Relaxed crystal structures

RuTeSe (P213), relaxed in r2SCAN+rVV10:
{"group": "P2_13", "cell": {"a": 6.192}, "sites": [["Ru", "4a", 0.0061, 0.0061, 0.0061], ["Te", "4a", 0.3757, 0.3757, 0.3757], ["Se", "4a", 0.6218, 0.6218, 0.6218]]}

OsTeSe (P213), relaxed in r2SCAN+rVV10:
{"group": "P2_13", "cell": {"a": 6.196}, "sites": [["Os", "4a", 0.0066, 0.0066, 0.0066], ["Te", "4a", 0.3745, 0.3745, 0.3745], ["Se", "4a", 0.6223, 0.6223, 0.6223]]}

Os4Te3Se2S3 (R3), relaxed in r2SCAN+rVV10:
{"group": "R3", "cell": {"a": 8.494, "c": 10.47}, "sites": [["Os", "3a", 0, 0, 0.013], ["Os", "9b", 0.181, 0.3323, 0.3296], ["Te", "9b", 0.6689, 0.586, 0.2076], ["S", "9b", 0.9927, 0.7487, 0.1274], ["Se", "3a", 0, 0, 0.3746], ["Se", "3a", 0, 0, 0.6179]]}

Hf2TeSe (P-6m2), relaxed in r2SCAN+rVV10:
{"group": "P-6m2", "cell": {"a": 3.61, "c": 7.472}, "sites": [["Te", "1a", 0, 0, 0], ["Se", "1b", 0, 0, 0.5], ["Hf", "2h", "1/3", "2/3", 0.2642]]}

OsPTe (P21/c), relaxed in r2SCAN+rVV10:
{"group": "P2_1/c", "cell": {"a": 6.253, "b": 6.17, "c": 6.256, "beta": 111.84}, "sites": [["Os", "4e", 0.2936, 0.0172, 0.2979], ["P", "4e", 0.3575, 0.3572, 0.1697], ["Te", "4e", 0.1576, 0.6204, 0.3618]]}

Os3P3Te2Se (P21/c), relaxed in r2SCAN+rVV10:
{"group": "P2_1/c", "cell": {"a": 6.178, "b": 6.104, "c": 18.54, "beta": 111.61}, "sites": [["Os", "4e", 0.2937, 0.0172, 0.1004], ["Os", "4e", 0.2889, 0.0183, 0.4324], ["Os", "4e", 0.2913, 0.0116, 0.7639], ["P", "4e", 0.3574, 0.3608, 0.0584], ["P", "4e", 0.3529, 0.3603, 0.3886], ["P", "4e", 0.3561, 0.3541, 0.7239], ["Se", "4e", 0.1599, 0.6202, 0.1209], ["Te", "4e", 0.156, 0.6216, 0.4543], ["Te", "4e", 0.1564, 0.6166, 0.7868]]}

Os3Te2Se4 (Pbca), relaxed in r2SCAN+rVV10:
{"group": "Pbca", "cell": {"a": 6.125, "b": 6.14, "c": 18.398}, "sites": [["Os", "4a", 0, 0, 0], ["Os", "8c", -0.0027, 0.0199, 0.3295], ["Te", "8c", 0.3761, 0.3753, 0.4552], ["Se", "8c", 0.3771, 0.3924, 0.1277], ["Se", "8c", 0.3747, 0.358, 0.7917]]}

OsTeSe (P21/c), relaxed in r2SCAN+rVV10:
{"group": "P2_1/c", "cell": {"a": 6.211, "b": 6.211, "c": 6.231, "beta": 92.47}, "sites": [["Os", "2a", 0, 0, 0], ["Os", "2d", 0.5, 0, 0.5], ["Te", "4e", 0.3707, 0.3739, 0.3681], ["Se", "4e", 0.8754, 0.1248, 0.6218]]}

Os4Te3Se5 (R3), relaxed in r2SCAN+rVV10:
{"group": "R3", "cell": {"a": 8.637, "c": 10.755}, "sites": [["Os", "3a", 0, 0, 0.007], ["Os", "9b", 0.1732, 0.3328, 0.3327], ["Te", "9b", 0.666, 0.5835, 0.2089], ["Se", "9b", 0.998, 0.7507, 0.1275], ["Se", "3a", 0, 0, 0.3769], ["Se", "3a", 0, 0, 0.6218]]}

Ir3OsP3Te3Se2 (R3), relaxed in r2SCAN+rVV10:
{"group": "R3", "cell": {"a": 8.501, "c": 10.538}, "sites": [["Os", "3a", 0, 0, 0.016], ["Ir", "9b", 0.1856, 0.3311, 0.3268], ["Te", "9b", 0.6749, 0.586, 0.2048], ["P", "9b", 0.994, 0.7538, 0.1233], ["Se", "3a", 0, 0, 0.37], ["Se", "3a", 0, 0, 0.6139]]}

Os4Te3Se5 (Pm), relaxed in r2SCAN+rVV10:
{"group": "Pm", "cell": {"a": 10.062, "b": 3.904, "c": 6.147, "beta": 90.86}, "sites": [["Os", "1a", 0.996, 0, 0], ["Os", "1a", 0.5003, 0, 0.0097], ["Os", "1b", 0.2619, 0.5, 0.5061], ["Os", "1b", 0.7515, 0.5, 0.4947], ["Te", "1a", 0.1114, 0, 0.3751], ["Te", "1b", 0.1442, 0.5, 0.8751], ["Te", "1b", 0.643, 0.5, 0.8721], ["Se", "1a", 0.6124, 0, 0.3713], ["Se", "1a", 0.3997, 0, 0.6365], ["Se", "1a", 0.889, 0, 0.6277], ["Se", "1b", 0.3637, 0.5, 0.1399], ["Se", "1b", 0.858, 0.5, 0.131]]}

Os4Te3Se5 (P1), relaxed in r2SCAN+rVV10:
{"group": "P1", "cell": {"a": 6.139, "b": 6.143, "c": 6.145, "alpha": 89.37, "beta": 89.37, "gamma": 89.36}, "sites": [["Os", "1a", 0.011, 0.994, 0.002], ["Os", "1a", 0.496, 0.4954, 0.9951], ["Os", "1a", 0.0052, 0.5068, 0.5023], ["Os", "1a", 0.4947, -0.0003, 0.5032], ["Se", "1a", 0.3763, 0.3777, 0.3782], ["Se", "1a", 0.6208, 0.6227, 0.6231], ["Te", "1a", 0.8784, 0.1221, 0.6252], ["Se", "1a", 0.129, 0.8757, 0.3769], ["Te", "1a", 0.6241, 0.8728, 0.1229], ["Se", "1a", 0.3757, 0.123, 0.8761], ["Te", "1a", 0.8818, 0.3761, 0.1239], ["Se", "1a", 0.1282, 0.6244, 0.8733]]}
